Relaxed point defects in ScInO (R-3m)

Each is one defect in a periodic cell, named by the atoms that it adds and removes. Nearby atoms may have rearranged, and its site needn't be the most stable one. Unless it was free, the lattice is the bulk crystal's, which may come from another functional.

One interstitial He atom (HeIn16O16Sc16), relaxed in r2SCAN with the lattice free:
49
Lattice="0.3356 -1.7835 10.202 7.2485 -7.6984 10.3174 -0.5712 15.5121 -20.1637" pbc="T T T"
Sc 1.407 12.692 -16.397
O -0.342 13.636 -15.95
O 1.334 12.651 -14.164
Sc 1.265 10.643 -13.705
In 1.779 6.972 -8.801
In 0.061 9.94 -8.807
In 5.259 7.004 -8.679
In 3.546 9.963 -8.69
Sc 1.679 4.938 -6.311
Sc -0.031 7.907 -6.308
Sc 3.435 7.949 -6.194
O -0.085 5.898 -5.848
O 3.378 5.915 -5.743
O 1.674 8.9 -5.736
He 5.128 6.926 -4.792
O 1.609 4.895 -4.083
O 5.096 4.888 -3.954
O 3.35 7.915 -3.95
Sc 1.564 2.884 -3.628
Sc 5.041 2.899 -3.508
Sc 3.312 5.875 -3.504
Sc 6.822 5.903 -3.389
In 3.224 3.856 -1.012
In 1.517 6.822 -1.012
In 6.71 3.889 -0.893
In 4.997 6.848 -0.904
In 2.062 -0.783 1.275
In 0.355 2.183 1.275
In 5.545 -0.76 1.392
In 3.837 2.219 1.397
Sc 0.267 0.163 3.767
Sc 5.451 -2.775 3.886
Sc 3.734 0.182 3.89
Sc 5.502 3.163 4.005
O 3.682 -1.827 4.349
O 1.97 1.144 4.346
O 5.448 1.159 4.461
O 5.38 -2.819 6.12
O 3.664 0.14 6.112
O 7.146 0.167 6.231
Sc 5.325 -4.823 6.575
Sc 3.61 -1.869 6.571
Sc 7.094 -1.842 6.69
In 3.518 -3.901 9.07
In 1.8 -0.933 9.064
In 6.991 -3.879 9.184
In 5.282 -0.899 9.189
O 5.732 -6.548 14.535
O 7.449 -7.574 16.323
